Relaxed structures from a DFT study of anatase TiO2 with 1 Sr for Ti and 1 O vacancy in 8 formula units; lowest arrangement found, stress-free

They can include metastable forms, forms that only their symmetry keeps from distorting, and reference structures, such as a clean host or a free molecule. Many lattices were held, and may come from another functional. Learned potentials proposed many of the starting structures, and made any amorphous part.

A crystal, started in the anatase structure (SrTi7O15), loosely relaxed in PBEsol with the lattice free:
{"group": "Cm", "cell": {"a": 7.621, "b": 7.465, "c": 10.271, "beta": 90.66}, "sites": [["O", "2a", 0.0269, 0.5, 0.2753], ["O", "2a", 0.0548, 0, 0.2861], ["O", "2a", 0.0837, 0, 0.6253], ["O", "2a", 0.2518, 0.5, 0.5035], ["O", "2a", 0.2788, 0.5, 0.9706], ["O", "2a", 0.3267, 0, 0.9577], ["O", "2a", 0.4511, 0, 0.648], ["O", "4b", 0.025, 0.2322, 0.0475], ["O", "4b", 0.1976, 0.2244, 0.8175], ["O", "4b", 0.2762, 0.2567, 0.1974], ["O", "4b", 0.4844, 0.2449, 0.431], ["Sr", "2a", 0.2793, 0.5, 0.736], ["Ti", "2a", 0.0218, 0.5, 0.471], ["Ti", "2a", 0.2663, 0, 0.7652], ["Ti", "2a", 0.4854, 0.5, 0.4656], ["Ti", "4b", 0.0307, 0.2503, 0.2318], ["Ti", "4b", 0.2676, 0.2509, 0.0012]]}

A crystal, started in the anatase structure (15 O, 1 Sr and 7 Ti atoms), relaxed in PBEsol with the lattice free:
23
Lattice="3.4525 3.6551 0.1682 3.7599 -3.9653 -0.2394 0.0817 -0.5138 -10.4491" pbc="T T T"
Ti 3.711 -1.323 -10.491
O 3.986 -3.016 -10.169
O 3.735 -0.723 -8.658
O 3.184 2.093 -8.59
Sr 3.628 -3.335 -7.792
Ti 3.502 0.667 -7.527
O 5.052 0.994 -6.657
O 2.006 0.274 -6.487
O 3.838 -1.771 -5.664
O 3.253 2.461 -5.533
Ti 1.981 -1.507 -5.322
Ti 1.806 1.62 -4.943
O 1.956 -0.049 -4.046
O 5.147 1.005 -3.771
O 5.612 -1.82 -3.334
Ti 5.395 -0.211 -2.475
O 3.841 -3.697 -2.251
O 3.539 -0.643 -2.081
Ti 1.975 0.422 -2.094
O 2.848 1.525 -0.79
O 5.328 -0.113 -0.542
O 1.736 -0.705 -0.389
Ti 3.35 3.08 0.009

A crystal, started in the anatase structure (15 O, 1 Sr and 7 Ti atoms), relaxed in r2SCAN+rVV10 with the lattice free:
23
Lattice="3.4401 3.643 0.1591 3.7513 -3.9554 -0.2586 0.1219 -0.5228 -10.4836" pbc="T T T"
Ti 3.764 -1.349 -10.547
O 4.066 -3.038 -10.222
O 3.777 -0.763 -8.7
O 3.203 2.062 -8.639
Sr 3.614 -3.332 -7.842
Ti 3.505 0.629 -7.58
O 5.029 0.986 -6.682
O 2.014 0.287 -6.522
O 3.83 -1.748 -5.697
O 3.254 2.492 -5.536
Ti 1.966 -1.491 -5.342
Ti 5.559 -2.316 -5.219
O 1.969 -0.033 -4.073
O 5.112 1.013 -3.794
O 5.614 -1.806 -3.367
Ti 5.387 -0.202 -2.504
O 3.852 -3.692 -2.275
O 3.538 -0.672 -2.104
Ti 1.988 0.417 -2.116
O 2.861 1.497 -0.802
O 5.331 -0.114 -0.569
O 1.75 -0.74 -0.395
Ti 3.362 3.06 0.003

A crystal, started in the anatase structure (15 O, 1 Sr and 7 Ti atoms), relaxed in LDA with the lattice free:
23
Lattice="3.4329 3.6072 0.1662 3.7132 -3.889 -0.2481 0.095 -0.5175 -10.3794" pbc="T T T"
Ti 3.691 -1.286 -10.429
O 3.978 -2.98 -10.122
O 3.693 -0.729 -8.598
O 3.185 2.06 -8.525
Sr 3.612 -3.257 -7.764
Ti 3.486 0.647 -7.456
O 5.039 0.936 -6.607
O 1.987 0.269 -6.437
O 3.801 -1.723 -5.645
O 3.271 2.41 -5.531
Ti 1.93 -1.478 -5.305
Ti 5.511 -2.277 -5.162
O 1.925 -0.042 -4.021
O 5.081 1.016 -3.745
O 5.58 -1.765 -3.333
Ti 5.347 -0.18 -2.454
O 3.794 -3.617 -2.244
O 3.513 -0.642 -2.076
Ti 1.958 0.416 -2.09
O 2.822 1.5 -0.781
O 5.278 -0.069 -0.535
O 1.722 -0.711 -0.398
Ti 3.338 3.053 0.023
